Relaxed structures from a DFT study of a regular Si-Si bond near the interface of SiO2 on Si(001) (model 3)

They can include metastable forms and reference structures, such as a clean host or a free molecule. Learned potentials proposed many of the starting structures, and made any amorphous part.

A reaction's end (FH7O69Si133), relaxed in r2SCAN:
210
Lattice="10.8886 0 0 0 10.8886 0 0.5359 0.1607 30.0152" pbc="T T T"
O 2.813 8.192 0.141
O 8.321 2.705 0.236
Si 4.402 4.108 0.63
Si 1.657 7.101 0.596
Si 3.933 9.314 0.616
Si 1.29 1.288 0.711
Si 9.143 9.1 0.738
Si 7.25 1.564 0.765
Si 9.435 3.775 0.823
Si 7.455 7.378 0.76
Si 2.819 5.411 1.84
Si 5.579 8.209 1.934
Si 2.835 0.035 1.962
Si 8.327 5.52 1.96
Si 0.094 8.208 1.962
Si 5.68 2.773 2.051
Si 8.302 10.845 2.089
Si 0.046 2.619 2.168
Si 4.232 1.386 3.322
Si 1.492 4.087 3.315
Si 4.224 6.762 3.254
Si 1.46 9.568 3.339
Si 6.989 4.165 3.393
Si 9.719 6.79 3.37
Si 6.844 9.565 3.401
Si 9.633 1.266 3.511
Si 2.856 8.153 4.629
Si 2.86 2.738 4.686
Si 0.167 5.433 4.731
Si 5.561 5.47 4.715
Si 8.283 8.167 4.684
Si 5.537 0.041 4.758
Si 8.297 2.738 4.753
Si 0.149 10.847 4.809
Si 1.508 1.375 6.085
Si 6.92 1.392 6.105
Si 4.214 4.094 6.07
Si 9.686 4.075 6.093
Si 1.525 6.815 6.06
Si 6.933 6.823 6.076
Si 4.179 9.517 6.056
Si 9.635 9.495 6.104
Si 5.566 2.747 7.45
Si 8.302 5.441 7.421
Si 2.866 5.457 7.442
Si 0.135 8.144 7.431
Si 5.563 8.185 7.431
Si 2.844 10.884 7.433
Si 8.29 10.898 7.446
Si 0.144 2.716 7.46
Si 4.204 1.371 8.778
Si 9.657 1.359 8.824
Si 1.51 4.081 8.802
Si 6.949 4.094 8.805
Si 4.224 6.819 8.817
Si 9.671 6.783 8.788
Si 1.478 9.523 8.793
Si 6.914 9.549 8.803
Si 8.29 8.15 10.112
Si 2.875 2.725 10.163
Si 8.293 2.731 10.186
Si 11.028 5.423 10.152
Si 5.6 5.454 10.168
Si 2.844 8.183 10.169
Si 5.548 10.929 10.15
Si 11.024 10.875 10.169
Si 1.521 1.352 11.513
Si 6.88 1.397 11.539
Si 4.249 4.087 11.53
Si 9.679 4.086 11.543
Si 1.502 6.771 11.513
Si 6.965 6.811 11.527
Si 9.631 9.492 11.481
Si 4.194 9.584 11.52
Si 10.96 8.086 12.827
Si 5.582 8.216 12.812
Si 8.223 10.841 12.792
Si 11.063 2.706 12.858
Si 2.91 5.448 12.884
Si 8.325 5.452 12.919
Si 2.855 10.923 12.945
Si 5.567 2.775 12.981
Si 9.599 1.309 14.06
Si 1.434 9.432 14.124
Si 1.569 4.052 14.226
Si 4.28 6.884 14.203
Si 6.907 9.518 14.237
Si 6.971 4.16 14.345
Si 9.666 6.789 14.332
Si 4.213 1.407 14.376
Si 10.882 10.747 15.379
Si 8.383 2.673 15.527
Si 2.819 8.173 15.517
Si 11.109 5.389 15.59
Si 8.262 8.188 15.645
Si 5.606 10.893 15.649
Si 5.763 5.759 15.657
Si 3.055 2.971 15.756
O 1.054 0.891 16.09
Si 10.109 3.649 16.785
Si 7.27 1.147 16.918
Si 4.217 4.628 16.875
Si 1.792 6.565 16.896
Si 4.009 9.653 16.856
Si 9.404 9.755 16.903
Si 0.822 2.011 17.233
O 2.339 2.604 17.247
Si 6.887 7.152 17.259
O 3.012 5.608 17.432
O 8.355 10.91 17.441
H 3.106 10.663 17.457
O 6.746 1.994 18.213
O 4.997 4 18.16
H 9.7 4.023 18.151
O 1.062 7.193 18.21
O 9.997 9 18.239
Si 5.344 8.563 18.393
O 11.215 1.207 18.555
Si 6.3 3.396 18.887
O 7.537 4.456 18.907
O 9.537 6.433 18.926
Si 10.601 7.664 18.945
Si 7.959 6.026 19.121
O 5.956 9.841 19.25
O 4.782 7.514 19.535
F 2.807 9.61 19.745
Si 10.909 1.233 20.133
H 2.136 10.176 20.097
O 5.851 3.09 20.395
O 9.33 1.166 20.502
O 10.992 8.093 20.46
O 0.679 2.571 20.706
O 7.716 6.322 20.717
Si 5.628 10.394 20.743
O 0.688 10.733 20.728
O 4.631 0.774 20.822
O 3.262 2.965 21.025
Si 4.561 7.66 21.139
Si 4.719 2.332 21.256
O 1.58 4.954 21.415
Si 10.886 9.396 21.404
O 7.02 10.923 21.359
O 3.037 7.255 21.5
Si 8.573 0.261 21.629
Si 1.79 3.339 21.588
O 4.984 9.166 21.588
O 9.322 9.713 21.651
O 5.5 6.635 21.967
Si 7.005 6.098 22.163
Si 2.33 6.064 22.327
O 7.005 4.539 22.632
O 5.212 2.527 22.789
O 0.766 9.154 22.791
O 8.745 0.974 23.059
O 1.537 2.814 23.091
O 3.465 5.227 23.122
O 1.342 6.685 23.44
O 7.701 6.958 23.351
Si 6.216 3.503 23.609
H 1.991 3.228 23.834
Si 0.657 8.046 23.966
O 10.011 7.727 24.256
Si 8.091 1.205 24.512
O 7.213 2.564 24.467
O 5.357 4.38 24.666
Si 3.925 5.115 24.656
Si 8.568 7.203 24.695
O 7.185 10.796 24.915
O 2.764 4.19 25.321
O 4.033 6.574 25.328
O 1.348 8.608 25.294
O 9.322 1.419 25.537
O 8.709 5.8 25.509
O 7.944 8.352 25.661
O 5.43 8.828 25.724
H 2.827 10.587 25.843
Si 6.879 9.548 25.917
O 0.757 2.686 26.16
Si 4.536 7.657 26.424
Si 2.141 9.434 26.436
Si 10.157 2.23 26.65
Si 2.038 3.558 26.619
O 9.352 3.603 26.984
Si 8.964 5.182 26.985
O 3.242 8.397 27.062
O 3.115 2.603 27.348
O 5.284 4.144 27.417
O 6.935 10.174 27.418
O 5.395 6.826 27.529
O 1.634 4.782 27.584
O 1.097 9.967 27.553
O 5.379 1.437 27.729
O 10.182 6.024 27.679
O 7.599 5.356 27.827
O 10.355 1.196 27.888
Si 4.571 2.807 28.014
Si 6.016 5.438 28.096
Si 6.155 0.221 28.484
Si 0.575 5.527 28.548
Si 11.025 10.768 28.578
O 9.916 9.74 29.176
O 1.369 6.728 29.283
H 7.705 7.301 29.341
O 5.096 10.181 29.289
O 7.212 0.919 29.48
O 4.426 3.096 29.603
O 10.906 4.444 29.602
H 2.344 2.388 29.729
O 5.76 5.352 29.702
O 0.959 0.332 29.89

A reaction's end (FH7O69Si133), relaxed in r2SCAN:
210
Lattice="10.8886 0 0 0 10.8886 0 0.5359 0.1607 30.0152" pbc="T T T"
O 2.821 8.204 0.141
O 8.326 2.716 0.235
Si 4.403 4.12 0.618
Si 1.665 7.113 0.596
Si 3.943 9.324 0.615
Si 1.294 1.292 0.701
Si 9.149 9.106 0.742
Si 7.256 1.571 0.757
Si 9.438 3.786 0.828
Si 7.459 7.388 0.764
Si 2.827 5.424 1.839
Si 5.585 8.223 1.937
Si 2.844 0.049 1.956
Si 5.684 2.784 2.04
Si 8.331 5.531 1.965
Si 0.102 8.219 1.964
Si 8.308 10.858 2.087
Si 0.054 2.628 2.163
Si 4.239 1.401 3.319
Si 1.497 4.1 3.312
Si 4.229 6.777 3.256
Si 1.469 9.584 3.336
Si 6.99 4.176 3.39
Si 9.725 6.803 3.372
Si 6.851 9.58 3.402
Si 9.639 1.282 3.509
Si 2.864 8.173 4.631
Si 2.869 2.756 4.684
Si 0.175 5.448 4.731
Si 5.569 5.485 4.714
Si 8.292 8.184 4.685
Si 5.545 0.059 4.758
Si 8.303 2.756 4.753
Si 0.159 10.866 4.804
Si 1.515 1.394 6.083
Si 6.927 1.411 6.106
Si 4.221 4.113 6.069
Si 9.692 4.095 6.095
Si 1.532 6.833 6.061
Si 6.94 6.84 6.076
Si 4.188 9.539 6.058
Si 9.647 9.515 6.099
Si 2.879 5.479 7.441
Si 8.309 5.463 7.427
Si 0.143 8.168 7.43
Si 5.572 8.204 7.431
Si 2.852 10.909 7.436
Si 8.306 10.919 7.441
Si 0.155 2.738 7.459
Si 5.574 2.77 7.451
Si 4.206 1.404 8.784
Si 9.668 1.383 8.823
Si 1.52 4.107 8.799
Si 6.953 4.116 8.811
Si 4.237 6.838 8.822
Si 9.674 6.816 8.791
Si 1.492 9.541 8.794
Si 6.932 9.57 8.794
Si 5.566 0.063 10.129
Si 11.043 5.461 10.14
Si 8.287 8.172 10.127
Si 2.89 2.773 10.176
Si 8.303 2.752 10.187
Si 5.611 5.476 10.182
Si 2.856 8.203 10.174
Si 11.039 10.899 10.165
Si 1.537 1.379 11.505
Si 6.877 1.418 11.532
Si 9.689 4.131 11.523
Si 1.523 6.779 11.521
Si 9.645 9.519 11.478
Si 4.247 9.589 11.501
Si 4.249 4.143 11.566
Si 6.96 6.838 11.557
Si 11.085 2.77 12.829
Si 10.976 8.107 12.815
Si 8.216 10.853 12.785
Si 8.337 5.476 12.931
Si 5.541 8.192 12.868
Si 2.926 10.956 12.893
Si 5.58 2.806 12.985
Si 2.951 5.535 12.951
Si 9.508 1.454 13.996
Si 1.525 9.444 14.034
Si 1.598 4.081 14.224
Si 6.907 9.521 14.237
Si 9.711 6.798 14.341
Si 4.236 1.426 14.379
Si 6.954 4.208 14.362
Si 4.127 7.087 14.372
Si 11.026 0.088 15.023
Si 8.365 2.736 15.583
Si 11.142 5.395 15.603
Si 5.694 5.808 15.618
Si 8.221 8.124 15.638
Si 5.638 10.912 15.647
Si 3.054 2.966 15.766
Si 2.488 8.479 15.931
O 1.051 1.008 15.977
H 10.338 10.174 16.219
Si 10.122 3.684 16.806
Si 7.271 1.153 16.93
Si 4.226 4.618 16.867
Si 1.785 6.527 16.994
F 1.327 9.283 16.958
Si 4.111 9.754 16.978
Si 9.194 9.572 17.099
Si 0.812 2.024 17.228
O 2.337 2.595 17.259
Si 6.884 7.06 17.277
O 3.026 5.571 17.465
O 8.35 10.897 17.477
H 3.459 10.814 17.802
O 5.029 3.978 18.13
H 9.722 4.06 18.171
O 6.731 1.942 18.251
O 1.012 6.984 18.361
Si 5.424 8.529 18.417
O 9.874 8.867 18.377
O 11.177 1.152 18.492
Si 6.289 3.356 18.905
O 7.549 4.381 18.949
O 9.511 6.336 19.058
Si 10.585 7.55 19.07
Si 7.932 5.954 19.168
O 6.097 9.753 19.314
O 4.759 7.511 19.538
Si 10.907 1.17 20.089
O 5.803 3.09 20.404
O 9.318 1.115 20.472
O 11.009 8.047 20.547
O 0.656 2.542 20.628
O 7.62 6.289 20.737
O 0.685 10.709 20.709
O 4.671 0.739 20.755
Si 5.673 10.361 20.764
O 3.225 2.889 21.035
Si 4.528 7.645 21.143
Si 4.692 2.283 21.248
O 1.566 4.918 21.374
Si 10.929 9.403 21.429
O 7.032 10.877 21.45
Si 1.744 3.297 21.549
O 2.996 7.236 21.461
Si 8.6 0.238 21.649
O 4.904 9.17 21.564
O 9.354 9.696 21.7
O 5.451 6.649 22.014
Si 6.944 6.074 22.196
Si 2.295 6.037 22.291
O 6.935 4.512 22.645
O 5.188 2.456 22.784
O 0.803 9.168 22.827
O 8.776 0.999 23.057
O 1.443 2.797 23.054
O 3.437 5.215 23.094
O 1.308 6.659 23.404
O 7.659 6.924 23.377
Si 6.167 3.452 23.612
H 1.881 3.219 23.8
Si 0.643 8.023 23.957
O 9.984 7.718 24.204
Si 8.098 1.199 24.505
O 7.186 2.537 24.467
Si 3.888 5.105 24.632
O 5.29 4.316 24.663
Si 8.561 7.187 24.693
O 7.211 10.771 24.895
O 2.702 4.219 25.302
O 4.042 6.565 25.297
O 1.307 8.52 25.327
O 9.312 1.427 25.547
O 8.727 5.787 25.509
O 7.951 8.334 25.673
O 5.438 8.821 25.702
H 2.774 10.539 25.772
Si 6.889 9.538 25.907
O 0.752 2.684 26.172
Si 4.541 7.649 26.397
Si 2.12 9.396 26.418
Si 2.031 3.564 26.615
Si 10.152 2.228 26.661
O 9.353 3.602 27.006
Si 8.976 5.184 26.992
O 3.25 8.389 27.041
O 3.135 2.615 27.312
O 5.314 4.143 27.41
O 6.935 10.176 27.404
O 5.4 6.823 27.506
O 1.104 9.958 27.549
O 1.646 4.773 27.607
O 5.383 1.44 27.729
O 10.198 6.028 27.675
O 7.614 5.376 27.833
O 10.357 1.186 27.892
Si 4.581 2.815 28.001
Si 6.027 5.445 28.089
Si 6.164 0.224 28.477
Si 0.586 5.535 28.553
Si 11.033 10.76 28.575
O 9.925 9.734 29.178
O 1.379 6.741 29.281
H 7.708 7.315 29.345
O 5.111 10.185 29.288
O 7.226 0.923 29.469
O 4.418 3.114 29.588
O 10.909 4.464 29.613
H 2.341 2.389 29.711
O 5.759 5.366 29.693
O 0.97 0.327 29.886

A reaction's end (FH7O69Si133), relaxed in r2SCAN:
210
Lattice="10.8886 0 0 0 10.8886 0 0.5359 0.1607 30.0152" pbc="T T T"
O 2.83 8.217 0.138
O 8.336 2.73 0.234
Si 4.42 4.12 0.624
Si 1.674 7.125 0.59
Si 3.951 9.337 0.612
Si 1.306 1.311 0.699
Si 9.164 9.114 0.742
Si 7.27 1.581 0.759
Si 9.445 3.801 0.826
Si 7.471 7.401 0.76
Si 2.838 5.433 1.829
Si 5.598 8.238 1.931
Si 2.856 0.065 1.951
Si 5.701 2.793 2.047
Si 8.342 5.546 1.963
Si 0.117 8.231 1.963
Si 8.326 10.87 2.083
Si 0.067 2.649 2.158
Si 4.24 6.791 3.243
Si 4.251 1.413 3.318
Si 1.509 4.118 3.308
Si 1.483 9.601 3.329
Si 7.004 4.192 3.389
Si 9.737 6.818 3.369
Si 6.864 9.596 3.396
Si 9.654 1.3 3.5
Si 2.88 8.188 4.619
Si 2.881 2.774 4.677
Si 8.32 2.772 4.745
Si 0.189 5.467 4.728
Si 5.58 5.504 4.704
Si 8.306 8.203 4.679
Si 5.56 0.074 4.754
Si 0.175 10.889 4.791
Si 1.528 1.413 6.074
Si 6.945 1.429 6.097
Si 4.234 4.134 6.058
Si 9.706 4.112 6.087
Si 1.547 6.856 6.052
Si 6.952 6.858 6.065
Si 9.664 9.545 6.085
Si 4.202 9.551 6.05
Si 8.325 0.052 7.435
Si 0.168 2.755 7.45
Si 5.592 2.793 7.434
Si 2.893 5.501 7.431
Si 8.323 5.484 7.413
Si 0.164 8.205 7.411
Si 5.589 8.221 7.424
Si 2.866 10.925 7.421
Si 4.227 1.418 8.756
Si 9.684 1.406 8.821
Si 1.531 4.129 8.783
Si 6.967 4.137 8.799
Si 4.251 6.857 8.815
Si 9.687 6.857 8.753
Si 1.511 9.567 8.793
Si 6.952 9.587 8.782
Si 5.588 0.087 10.107
Si 2.907 2.78 10.142
Si 11.054 5.513 10.094
Si 8.309 8.192 10.116
Si 8.316 2.782 10.178
Si 5.624 5.495 10.174
Si 2.884 8.23 10.172
Si 11.052 10.921 10.166
Si 1.561 1.409 11.489
Si 6.893 1.431 11.518
Si 4.268 4.13 11.537
Si 9.69 4.216 11.472
Si 1.527 6.814 11.499
Si 6.98 6.854 11.547
Si 9.657 9.536 11.476
Si 4.275 9.629 11.496
Si 11.108 2.873 12.727
Si 10.997 8.131 12.817
Si 8.238 10.886 12.779
Si 2.95 0.091 12.891
Si 2.937 5.507 12.892
Si 8.338 5.503 12.943
Si 5.624 8.265 12.857
Si 5.59 2.804 12.976
Si 9.593 1.545 13.848
Si 1.54 9.492 14.031
Si 1.584 4.103 14.209
Si 4.273 6.952 14.247
Si 9.704 6.839 14.347
Si 6.977 9.545 14.296
Si 4.262 1.432 14.395
Si 6.967 4.179 14.363
Si 10.909 10.94 14.942
H 9.761 10.101 15.393
Si 8.39 2.664 15.518
Si 11.105 5.401 15.585
Si 2.774 8.225 15.577
Si 3.022 2.97 15.744
Si 5.722 5.751 15.684
Si 8.31 8.177 15.743
Si 5.634 10.886 15.695
O 0.839 0.872 16.072
Si 10.088 3.664 16.768
Si 7.34 1.087 16.949
Si 4.142 4.642 16.899
Si 1.701 6.601 16.949
Si 4.051 9.624 16.924
Si 0.746 1.989 17.229
O 2.289 2.515 17.187
Si 6.941 7.038 17.297
Si 9.318 9.502 17.345
F 10.906 9.748 17.29
O 2.941 5.638 17.472
O 8.462 10.888 17.523
H 3.194 10.586 17.675
O 4.947 3.955 18.144
H 9.624 4.027 18.111
O 6.725 1.938 18.202
O 0.861 7.221 18.213
Si 5.402 8.464 18.415
O 11.196 1.272 18.602
O 9.371 8.61 18.724
Si 6.227 3.317 18.891
O 7.478 4.343 18.97
Si 7.956 5.882 19.195
O 9.584 6.086 19.168
Si 10.457 7.456 19.167
O 6.002 9.736 19.292
O 4.745 7.444 19.536
Si 10.883 1.133 20.169
O 5.747 3.015 20.384
O 9.285 1.025 20.488
O 11.023 7.941 20.606
O 7.616 6.286 20.742
O 0.655 10.621 20.69
O 4.643 0.679 20.817
Si 5.635 10.297 20.777
O 0.587 2.451 20.86
O 3.186 2.821 21.087
Si 4.508 7.573 21.141
Si 4.664 2.231 21.279
O 1.535 4.847 21.459
O 2.977 7.157 21.453
Si 10.924 9.326 21.452
O 7.016 10.764 21.453
O 4.871 9.099 21.565
Si 8.579 0.147 21.666
Si 1.73 3.231 21.676
O 9.355 9.618 21.751
O 5.438 6.591 22.015
Si 6.943 6.048 22.198
Si 2.287 5.985 22.331
O 6.954 4.481 22.629
O 5.196 2.438 22.798
O 0.824 9.127 22.845
O 8.752 0.943 23.055
O 3.45 5.18 23.12
O 1.524 2.766 23.205
O 7.639 6.905 23.385
O 1.332 6.628 23.458
Si 6.187 3.434 23.611
H 1.986 3.223 23.916
Si 0.646 7.992 23.983
O 9.982 7.682 24.193
Si 8.112 1.182 24.51
O 7.208 2.524 24.467
O 5.329 4.313 24.667
Si 3.923 5.095 24.651
Si 8.556 7.168 24.692
O 7.221 10.767 24.925
O 2.749 4.212 25.344
O 4.074 6.562 25.3
O 1.278 8.499 25.365
O 9.345 1.425 25.529
O 8.718 5.769 25.508
O 7.961 8.321 25.675
O 5.45 8.823 25.723
H 2.779 10.507 25.747
Si 6.906 9.527 25.926
O 0.772 2.694 26.198
Si 4.556 7.646 26.407
Si 2.125 9.382 26.423
Si 2.055 3.562 26.647
Si 10.168 2.226 26.658
O 9.355 3.592 27.005
Si 8.985 5.173 26.99
O 3.256 8.375 27.044
O 3.15 2.602 27.343
O 5.326 4.144 27.417
O 6.961 10.16 27.426
O 5.416 6.822 27.517
O 1.677 4.779 27.63
O 1.134 9.97 27.563
O 5.415 1.441 27.72
O 10.216 6.021 27.653
O 7.631 5.372 27.845
O 10.36 1.181 27.887
Si 4.606 2.809 28.009
Si 6.044 5.443 28.096
Si 6.184 0.225 28.48
Si 0.597 5.545 28.551
Si 11.048 10.766 28.578
O 9.944 9.735 29.177
O 1.378 6.761 29.278
H 7.724 7.325 29.341
O 5.116 10.197 29.284
O 7.239 0.927 29.476
O 4.453 3.101 29.598
O 10.913 4.48 29.611
H 2.353 2.406 29.708
O 5.777 5.366 29.7
O 0.973 0.347 29.892

A reaction's end (FH7O69Si133), relaxed in r2SCAN:
210
Lattice="10.8886 0 0 0 10.8886 0 0.5359 0.1607 30.0152" pbc="T T T"
O 2.817 8.185 0.149
O 8.325 2.698 0.241
Si 4.398 4.1 0.632
Si 1.662 7.094 0.604
Si 3.937 9.308 0.624
Si 1.289 1.279 0.714
Si 9.144 9.091 0.745
Si 7.253 1.557 0.768
Si 9.44 3.767 0.829
Si 7.455 7.371 0.766
Si 2.821 5.404 1.849
Si 5.581 8.204 1.942
Si 2.836 0.029 1.967
Si 8.329 5.513 1.964
Si 0.096 8.201 1.967
Si 5.679 2.765 2.052
Si 8.303 10.839 2.094
Si 0.049 2.611 2.175
Si 4.232 1.381 3.327
Si 1.492 4.081 3.323
Si 4.225 6.757 3.262
Si 1.461 9.563 3.345
Si 6.988 4.159 3.396
Si 9.719 6.785 3.376
Si 6.845 9.561 3.408
Si 9.634 1.261 3.517
Si 2.857 8.149 4.636
Si 2.861 2.734 4.692
Si 0.167 5.429 4.737
Si 5.563 5.465 4.721
Si 8.284 8.163 4.69
Si 5.537 0.037 4.764
Si 8.296 2.733 4.758
Si 0.149 10.843 4.816
Si 1.508 1.372 6.092
Si 6.919 1.389 6.111
Si 4.214 4.091 6.076
Si 9.685 4.072 6.099
Si 1.524 6.811 6.067
Si 6.934 6.82 6.082
Si 4.179 9.514 6.063
Si 9.635 9.491 6.111
Si 8.302 5.439 7.429
Si 2.867 5.455 7.448
Si 0.134 8.142 7.438
Si 5.564 8.183 7.437
Si 2.844 10.882 7.441
Si 0.144 2.714 7.466
Si 5.566 2.745 7.456
Si 8.29 10.895 7.452
Si 4.203 1.371 8.786
Si 9.656 1.358 8.83
Si 1.509 4.08 8.809
Si 6.948 4.092 8.812
Si 4.224 6.817 8.823
Si 9.67 6.782 8.796
Si 1.477 9.522 8.8
Si 6.914 9.547 8.81
Si 8.289 8.15 10.121
Si 2.874 2.725 10.172
Si 8.292 2.73 10.193
Si 11.028 5.423 10.159
Si 5.598 5.452 10.175
Si 2.844 8.183 10.175
Si 5.548 10.929 10.158
Si 11.022 10.875 10.177
Si 1.518 1.353 11.521
Si 6.878 1.397 11.547
Si 4.247 4.087 11.54
Si 9.678 4.086 11.549
Si 1.504 6.771 11.519
Si 6.962 6.812 11.535
Si 9.63 9.494 11.489
Si 4.191 9.586 11.526
Si 10.965 8.09 12.831
Si 5.579 8.218 12.819
Si 8.222 10.842 12.803
Si 11.06 2.708 12.866
Si 2.91 5.451 12.895
Si 8.323 5.452 12.923
Si 5.564 2.773 12.991
Si 2.853 10.925 12.954
Si 9.597 1.314 14.071
Si 1.432 9.436 14.136
Si 1.568 4.054 14.233
Si 4.276 6.893 14.215
Si 6.899 9.522 14.246
Si 6.967 4.161 14.35
Si 9.669 6.792 14.329
Si 4.206 1.408 14.39
Si 10.883 10.755 15.389
Si 8.377 2.677 15.537
Si 2.815 8.182 15.537
Si 11.105 5.393 15.592
Si 8.268 8.191 15.639
Si 5.763 5.762 15.661
Si 5.597 10.892 15.665
Si 3.046 2.972 15.771
O 1.057 0.893 16.103
Si 10.106 3.655 16.787
Si 7.263 1.15 16.927
Si 4.215 4.633 16.878
Si 1.786 6.565 16.902
Si 4.019 9.64 16.891
Si 9.4 9.761 16.904
Si 0.813 2.013 17.248
O 2.33 2.611 17.262
Si 6.918 7.138 17.257
O 3.012 5.616 17.441
O 8.345 10.908 17.443
H 3.135 10.636 17.544
H 9.698 4.042 18.15
O 6.737 1.994 18.224
O 5.002 4.011 18.16
O 1.06 7.181 18.231
O 9.985 8.994 18.234
Si 5.388 8.545 18.398
O 11.171 1.219 18.556
Si 6.295 3.397 18.897
O 7.54 4.448 18.927
O 9.544 6.444 18.987
Si 10.6 7.679 18.96
Si 7.965 6.018 19.141
O 5.971 9.838 19.255
O 4.881 7.475 19.556
F 2.666 9.223 19.62
H 2.318 8.445 20.005
Si 10.871 1.272 20.14
O 5.82 3.097 20.397
O 11.06 8.156 20.448
O 9.278 1.214 20.492
O 0.623 2.648 20.663
O 7.696 6.312 20.732
Si 5.623 10.409 20.737
O 4.607 0.773 20.786
O 0.634 10.829 20.802
O 3.225 2.962 21.022
Si 4.683 2.327 21.243
Si 4.62 7.652 21.15
O 1.583 4.987 21.39
O 3.065 7.249 21.437
Si 10.882 9.468 21.396
O 6.994 10.951 21.378
Si 8.559 0.271 21.611
Si 1.751 3.363 21.561
O 4.969 9.178 21.576
O 9.289 9.708 21.591
O 5.519 6.656 22.038
Si 7.02 6.082 22.191
Si 2.341 6.079 22.307
O 6.992 4.52 22.641
O 5.181 2.511 22.777
O 0.719 9.191 22.802
O 8.758 0.943 23.061
O 1.47 2.856 23.066
O 3.469 5.246 23.111
O 1.369 6.736 23.406
O 7.75 6.93 23.364
Si 6.194 3.474 23.602
H 1.945 3.244 23.809
Si 0.665 8.076 23.965
O 10.042 7.708 24.312
O 7.194 2.53 24.449
Si 8.092 1.184 24.505
Si 3.917 5.108 24.649
O 5.336 4.35 24.662
Si 8.592 7.185 24.721
O 7.194 10.772 24.917
O 2.741 4.194 25.303
O 4.039 6.56 25.333
O 1.387 8.638 25.277
O 9.314 1.419 25.537
O 8.714 5.778 25.529
O 7.95 8.333 25.677
O 5.436 8.812 25.723
Si 6.885 9.531 25.922
H 2.859 10.601 25.894
O 0.756 2.676 26.162
Si 4.543 7.644 26.427
Si 2.162 9.437 26.449
Si 2.036 3.553 26.61
Si 10.157 2.217 26.653
O 9.356 3.588 27.006
Si 8.97 5.167 27.007
O 3.251 8.383 27.069
O 3.125 2.603 27.328
O 5.298 4.136 27.42
O 6.933 10.163 27.422
O 5.406 6.816 27.531
O 1.638 4.771 27.586
O 1.103 9.949 27.564
O 5.379 1.429 27.735
O 10.188 6.013 27.695
O 10.358 1.175 27.885
O 7.608 5.345 27.851
Si 4.574 2.802 28.011
Si 6.023 5.429 28.105
Si 6.157 0.213 28.489
Si 0.585 5.515 28.557
Si 11.027 10.753 28.582
O 9.918 9.727 29.181
O 1.381 6.716 29.289
H 7.702 7.298 29.348
O 5.099 10.175 29.297
O 7.217 0.912 29.481
O 4.417 3.095 29.599
O 10.919 4.433 29.612
H 2.342 2.375 29.727
O 5.755 5.347 29.709
O 0.955 0.323 29.897
